Relaxed structures from a DFT study of an N vacancy near the interface of Si3N4 on Si(001)

They can include metastable forms and reference structures, such as a clean host or a free molecule. Learned potentials proposed many of the starting structures, and made any amorphous part.

A periodic cell (H36N143Si326, charge +1), relaxed in HSE06:
505
Lattice="11.5491 11.5491 0 -11.5491 11.5491 0 0.5542 0.4135 28.1478" pbc="T T T"
Si -4.994 8.942 0.024
Si 6.575 8.957 0.044
N -4.694 15.094 0.015
N 6.849 15.08 0.036
N -0.171 5.028 0.121
N -5.02 10.63 0.087
N 6.558 10.643 0.127
N -0.133 16.529 0.112
H 0.091 5.982 0.331
H 0.098 17.504 0.25
N -7.402 11.779 0.549
N -7.486 15.483 0.507
N 4.036 15.477 0.475
N 4.152 11.768 0.576
Si -1.847 11.981 0.77
Si 9.703 12.017 0.794
Si -1.653 4.55 0.999
Si -1.837 8.453 0.958
Si -1.608 16.078 1.003
Si -1.814 20.037 0.963
Si 2.491 3.472 1.167
Si -9.005 11.528 1.228
Si 2.544 11.507 1.238
Si 2.483 14.995 1.152
Si -5.876 15.347 1.244
Si 5.634 15.347 1.225
Si 2.818 19.268 1.345
Si 2.831 7.726 1.354
Si -5.914 11.409 1.387
Si 5.641 11.414 1.416
Si -6.336 7.832 1.553
Si 5.226 7.835 1.559
Si -1.594 2.365 2.228
Si -1.58 13.887 2.214
Si 2.132 5.668 2.359
Si -1.79 6.387 2.385
Si 2.129 17.202 2.351
Si -1.761 17.939 2.369
Si -5.666 5.807 2.516
Si -1.913 10.195 2.47
Si 9.64 10.215 2.485
Si -5.645 17.362 2.523
Si -9.383 9.643 2.573
Si 2.17 9.636 2.593
Si -5.548 13.449 2.578
Si 5.987 13.463 2.585
Si 2.266 13.34 2.711
Si -9.282 13.352 2.709
Si -5.833 9.683 2.92
Si 5.723 9.681 2.937
Si 0.181 6.053 3.705
Si -3.507 13.696 3.728
Si 8.029 13.708 3.735
Si 0.191 17.603 3.705
Si 0.199 2.149 3.792
Si -3.683 6.05 3.784
Si 0.099 9.88 3.768
Si 0.201 13.687 3.791
Si -3.655 17.604 3.777
Si 0.105 21.437 3.77
Si 3.978 5.771 3.894
Si -3.723 9.849 3.944
Si 3.966 17.32 3.892
Si 7.832 9.852 3.955
Si -7.399 13.478 4.056
Si 4.143 13.475 4.064
Si -7.706 9.739 4.216
Si 3.848 9.735 4.23
Si -3.624 4.077 5.125
Si 0.181 4.109 5.115
Si 0.165 7.926 5.144
Si -3.615 15.623 5.114
Si 0.18 15.653 5.11
Si 0.17 19.477 5.143
Si 0.166 0.225 5.199
Si -3.701 7.891 5.243
Si 7.859 7.89 5.245
Si -3.652 11.811 5.23
Si 0.164 11.768 5.199
Si 7.894 11.818 5.234
Si 3.953 7.7 5.323
Si -7.499 15.474 5.304
Si 4.044 15.475 5.305
Si 3.949 19.253 5.315
Si -7.543 11.671 5.495
Si 4.007 11.67 5.505
Si -1.724 4.058 6.52
Si -1.721 15.604 6.518
Si 2.064 4.033 6.564
Si -5.623 7.842 6.601
Si 2.021 7.848 6.614
Si 5.934 7.839 6.602
Si -1.743 7.86 6.554
Si -1.74 11.724 6.606
Si 9.81 11.728 6.605
Si -5.525 15.579 6.559
Si 2.06 15.579 6.565
Si 6.016 15.579 6.565
Si -1.736 19.41 6.556
Si 2.023 19.399 6.613
Si -5.536 11.733 6.686
Si 2.012 11.75 6.693
Si 6.013 11.734 6.693
Si -9.534 11.754 6.691
Si -1.739 2.151 7.92
Si -1.74 5.949 7.938
Si -1.74 13.698 7.919
Si -1.737 17.497 7.937
Si 2.039 2.156 7.988
Si -5.585 5.933 7.96
Si 2.053 5.934 7.961
Si 5.97 5.931 7.959
Si -9.483 9.769 7.977
Si -5.581 9.756 7.978
Si -1.745 9.766 7.956
Si 2.065 9.767 7.979
Si 5.971 9.755 7.98
Si 9.806 9.768 7.956
Si -5.571 13.696 7.98
Si 2.036 13.703 7.989
Si 5.975 13.697 7.985
Si 2.052 17.483 7.96
Si 0.136 2.151 9.348
Si -3.666 5.949 9.313
Si 0.159 5.934 9.337
Si 4.01 5.958 9.285
Si -3.668 9.74 9.342
Si 7.884 9.74 9.343
Si -7.534 9.775 9.309
Si 4.017 9.775 9.309
Si -7.54 13.706 9.295
Si -3.642 13.7 9.318
Si 4.005 13.704 9.297
Si 7.907 13.701 9.319
Si -3.662 17.498 9.313
Si 0.16 17.482 9.338
Si 4.006 17.507 9.287
Si 0.164 9.745 9.355
Si 0.133 13.699 9.35
Si 0.166 21.295 9.354
Si -7.535 11.736 10.595
Si -3.662 11.734 10.604
Si 0.16 11.726 10.629
Si 4.013 11.735 10.598
Si 7.889 11.734 10.604
Si 11.714 11.726 10.626
Si -3.672 4.068 10.716
Si 0.163 4.061 10.741
Si 3.999 4.073 10.681
Si -3.683 7.819 10.741
Si 0.173 7.818 10.748
Si 4.014 7.847 10.7
Si 7.871 7.82 10.742
Si -3.67 15.617 10.716
Si 0.161 15.61 10.743
Si 3.995 15.62 10.683
Si 0.174 19.366 10.749
Si 4.01 19.395 10.701
Si -5.603 11.773 11.922
Si 5.948 11.773 11.922
Si -1.757 11.675 11.97
Si 9.797 11.674 11.966
Si -9.449 11.754 11.956
Si 2.097 11.758 11.956
Si -5.634 15.638 12.044
Si 5.912 15.634 12.044
Si -1.755 4.072 12.09
Si 2.108 4.079 12.091
Si -5.636 7.829 12.101
Si -1.759 7.787 12.108
Si 2.116 7.83 12.118
Si 5.918 7.831 12.102
Si -1.756 15.622 12.094
Si 2.105 15.63 12.095
Si -1.756 19.334 12.112
Si 2.114 19.379 12.123
Si 2.141 2.104 13.35
Si -5.575 9.87 13.276
Si 2.071 9.858 13.322
Si 5.982 9.872 13.279
Si -1.753 13.612 13.273
Si 9.803 13.609 13.267
Si -5.669 13.678 13.311
Si 5.881 13.675 13.314
Si 2.072 21.406 13.329
Si -1.76 9.761 13.356
Si 9.799 9.762 13.354
Si 2.136 13.656 13.354
Si -1.753 5.919 13.59
Si 2.136 5.929 13.595
Si 5.884 5.915 13.563
Si -1.752 17.467 13.598
Si 2.131 17.479 13.603
Si 5.876 17.461 13.56
Si -3.706 13.571 14.537
Si 7.852 13.565 14.531
Si 0.175 2.027 14.592
Si -7.505 10.018 14.569
Si 4.044 10.023 14.561
Si 0.168 13.584 14.597
Si -3.693 9.741 14.681
Si 7.871 9.744 14.681
Si 0.158 9.785 14.706
Si 0.16 21.333 14.715
Si -7.528 13.739 14.783
Si 4.019 13.745 14.785
Si -3.742 5.842 14.919
Si -3.739 17.394 14.931
Si 0.209 5.927 14.977
Si 0.206 17.477 14.992
Si 4.022 5.923 15.104
Si 4.018 17.471 15.11
Si -3.714 11.722 15.932
Si 7.857 11.721 15.935
Si -7.435 8.217 15.97
Si 4.122 8.219 15.957
Si 0.089 11.731 16.012
Si 11.647 11.732 16.021
Si 0.157 3.797 16.094
Si -3.781 7.864 16.143
Si 7.793 7.874 16.15
Si -7.533 11.828 16.12
Si 4.011 11.83 16.115
Si -3.709 15.285 16.095
Si 0.144 15.346 16.11
Si 7.852 15.285 16.078
Si 0.294 7.983 16.232
Si 0.294 19.536 16.249
Si -7.563 15.352 16.56
Si 3.979 15.355 16.568
H -1.931 9.807 17.115
H 9.633 9.821 17.143
Si -1.764 3.149 17.278
Si -1.803 8.315 17.283
Si -1.868 12.229 17.274
Si 9.698 12.231 17.294
Si -1.781 14.695 17.296
Si -1.789 19.88 17.321
Si 5.915 8.523 17.442
Si 2.364 8.691 17.378
Si -5.533 11.692 17.402
Si 6.022 11.693 17.381
Si -9.548 11.8 17.392
Si 1.989 11.801 17.384
Si 2.36 20.238 17.398
Si -5.649 8.517 17.461
Si 6.149 14.757 17.639
Si 1.806 3.323 17.719
Si -5.409 14.74 17.662
Si 1.791 14.868 17.734
N -5.474 10.117 18.176
N 6.078 10.121 18.168
N 2.122 10.258 18.238
N -9.412 10.264 18.257
N 1.639 1.662 18.471
N 2.779 7.449 18.547
N -5.3 13.086 18.484
N 6.261 13.092 18.45
N 1.616 13.196 18.472
N 2.771 18.992 18.554
N 5.66 7.346 18.698
N -5.904 7.357 18.732
H -5.187 6.64 18.78
H 6.38 6.634 18.763
N -1.76 3.989 18.871
N 1.32 4.54 18.935
H 0.035 7.235 18.869
H -4.734 10.08 18.884
H 6.825 10.087 18.868
N -1.791 15.514 18.901
N 6.628 15.872 18.94
N 1.309 16.078 18.948
H 0.041 18.796 18.917
N -4.96 15.837 18.982
N 3.995 5.093 19.447
Si 4.193 6.827 19.38
N -0.398 9.888 19.407
Si -1.609 11.146 19.379
Si 9.983 11.152 19.409
N 3.996 16.635 19.433
Si 4.172 18.367 19.406
Si 1.352 7.384 19.518
N -0.356 21.445 19.466
Si -1.7 8.704 19.587
Si 1.367 18.921 19.557
Si -1.673 20.268 19.634
Si -3.343 4.055 19.665
Si -0.232 4.246 19.739
Si -3.373 15.594 19.703
Si 1.256 10.176 19.762
Si -0.246 15.784 19.76
Si 1.314 21.732 19.806
Si 0.837 1.385 20.048
Si 0.78 12.918 20.037
N -2.769 10.056 20.107
N 8.806 10.08 20.134
Si 2.444 4.956 20.234
N -0.874 12.401 20.223
Si 6.391 13.231 20.206
Si -6.252 15.773 20.218
Si 5.346 15.829 20.182
N 10.742 12.393 20.253
Si -5.209 13.217 20.254
Si 2.446 16.454 20.266
H -1.491 13.178 20.427
N 1.644 8.77 20.543
H 10.12 13.167 20.454
N 7.792 14.169 20.61
N 1.693 20.313 20.565
N 0.493 2.936 20.654
N -6.603 14.168 20.726
N -3.83 14.187 20.68
N 5.076 14.234 20.696
N 0.483 14.467 20.655
N 1.726 6.385 20.804
N 1.606 11.546 20.79
N -9.817 11.601 20.809
N 1.742 17.903 20.827
H -7.505 9.975 20.89
H 4.023 10.265 20.865
N -2.209 7.747 20.969
H -5.352 8.598 21.032
H 6.176 8.686 21.021
N -2.227 19.312 20.997
N -3.17 5.037 21.081
N -3.178 16.6 21.108
N 4.188 7.211 21.151
N 4.169 18.687 21.185
N -0.614 5.058 21.26
N -0.611 16.605 21.268
Si 2.612 7.765 21.487
N -5.581 12.045 21.493
N 5.986 12.108 21.505
Si 2.61 19.277 21.542
Si -3.147 9.193 21.578
Si 8.387 9.227 21.603
H -4.963 17.181 21.563
H 6.494 17.315 21.593
Si -1.971 6.139 21.673
N -4.862 9.159 21.724
N 6.658 9.236 21.728
N -5.791 16.604 21.659
N 5.772 16.611 21.666
Si -1.951 17.696 21.688
N 3.07 4.521 21.825
N 3.067 15.912 21.808
N -7.498 10.201 21.882
N 3.997 10.381 21.879
Si -0.388 3.465 22
Si -0.317 15.026 22.044
Si -3.28 15.142 22.027
Si 8.255 15.129 21.992
Si -6.849 13.146 22.137
Si 4.346 5.794 22.206
Si -8.686 11.459 22.194
Si 2.655 11.458 22.217
Si 4.878 13.331 22.16
Si 4.274 17.22 22.209
Si -5.803 10.493 22.267
Si 5.714 10.571 22.29
N -1.817 2.732 22.365
H 0.067 8.568 22.38
N 3.167 13.105 22.377
N -1.79 14.327 22.381
H 0.074 20.307 22.491
H -0.527 11.564 22.805
H 11.038 11.604 22.79
Si 2.493 14.641 22.831
N -0.223 7.85 23.034
Si 2.112 4.085 23.112
N 2.446 8.03 23.095
N -0.218 19.52 23.055
N 2.431 19.622 23.128
N 0.724 3.171 23.23
N -2.533 9.523 23.207
N 8.998 9.551 23.235
N 0.809 14.577 23.211
N -2.291 6.408 23.405
N -2.236 17.966 23.425
N -3.559 15.358 23.742
N 7.987 15.358 23.709
Si -1.719 8.057 23.813
N 2.08 10.791 23.781
N -9.358 10.89 23.785
N -0.666 11.53 23.812
N 10.923 11.559 23.801
N -3.35 12.488 23.848
N -6.247 13.511 23.783
N 5.441 13.566 23.815
Si -1.706 19.641 23.829
N 4.331 6.01 23.939
Si 1.146 7.356 23.883
N 8.229 12.488 23.88
Si -2.449 13.949 23.911
Si 9.087 13.968 23.913
N 4.21 17.468 23.914
Si 1.125 18.984 23.947
N -5.477 10.781 23.977
N 6.057 10.808 24.003
N 1.541 5.657 24.062
N 1.356 17.34 24.125
Si -2.328 11.072 24.163
Si 9.258 11.088 24.187
H 4.451 7.92 24.268
Si 2.665 9.215 24.303
H 4.44 19.451 24.254
Si 2.702 20.812 24.305
N 3.031 3.642 24.437
Si -5.004 12.408 24.405
Si 6.588 12.416 24.449
N 3.069 15.053 24.373
Si -3.179 5.328 24.479
Si -3.098 16.869 24.503
H 0.593 16.83 24.556
H 0.838 5.212 24.713
N -7.232 8.801 24.706
N 4.295 8.822 24.708
Si -10.699 11.563 24.74
Si 0.799 11.511 24.76
Si 0.439 14.267 24.836
Si 2.822 16.728 24.754
Si 0.404 2.765 24.859
Si 3.057 5.303 24.945
N -4.527 6.289 24.892
N -4.43 17.845 24.938
Si -7.148 14.332 25.033
Si 5.477 17.172 25.023
N -1.286 2.557 25.083
Si 5.587 5.639 25.052
N -1.27 14.048 25.071
Si 4.458 14.322 25.067
N 1.401 8.315 25.299
Si -5.978 9.754 25.282
Si 5.565 9.768 25.296
N 1.424 20.02 25.315
N 1.305 1.526 25.509
N -1.451 8.376 25.534
N 1.289 12.997 25.529
N -1.43 19.968 25.551
N -2.748 10.819 25.833
N -6.392 15.705 25.773
N 5.224 15.668 25.79
N 0.406 4.151 25.894
N 8.832 10.848 25.863
N 0.412 15.595 25.908
N -2.449 4.912 26.019
N -2.392 16.427 26.035
N 0.398 10.64 26.12
N -4.991 12.555 26.15
N 0.377 22.298 26.119
Si 0.118 8.975 26.244
N 6.575 12.543 26.189
Si 0.133 20.623 26.243
Si -1.247 3.773 26.261
N -4.57 8.828 26.277
N 7.006 8.844 26.291
Si -2.729 9.211 26.34
N 3.922 13.249 26.306
N -7.644 13.288 26.301
Si -1.224 15.241 26.269
Si -4.799 7.064 26.447
Si 8.843 9.239 26.361
Si 6.834 7.085 26.483
N -6.809 10.584 26.489
N 4.766 10.56 26.542
N 2.812 16.859 26.494
N 2.833 5.45 26.623
N 5.264 6.5 26.598
N 5.18 18.045 26.57
Si 2.308 13.235 26.939
Si -9.247 13.285 26.942
H -7.515 10.038 26.962
H 4.044 10.024 26.999
Si -3.564 11.927 27.003
Si 8.005 11.944 27.036
Si -6.523 12.182 26.977
Si 5.041 12.168 27.008
Si 4.487 5.081 27.14
Si 4.436 16.586 27.076
Si 1.413 4.599 27.202
Si 1.426 16.085 27.168
H -1.249 3.267 27.634
Si -2.99 5.091 27.693
N -3.783 6.588 27.703
H -1.279 14.767 27.652
Si -2.934 16.625 27.701
N -3.7 18.14 27.726
Si 0.454 11.034 27.8
Si 0.441 22.653 27.804
N 2.08 3.207 27.928
N -2.526 12.853 27.878
N 9.027 12.897 27.901
N 2.072 14.696 27.943
N -2.709 8.995 28.048
N 0.048 9.209 28.006
N -9.526 11.914 27.993
N 2.033 11.854 27.995
N 0.053 20.841 28.004
H -3.181 7.319 28.067
H 3.005 8.325 28.072
N 8.856 9.016 28.067
H -3.818 14.537 28.09
H 7.753 14.53 28.132
H -3.107 18.866 28.111
H 2.994 19.864 28.062
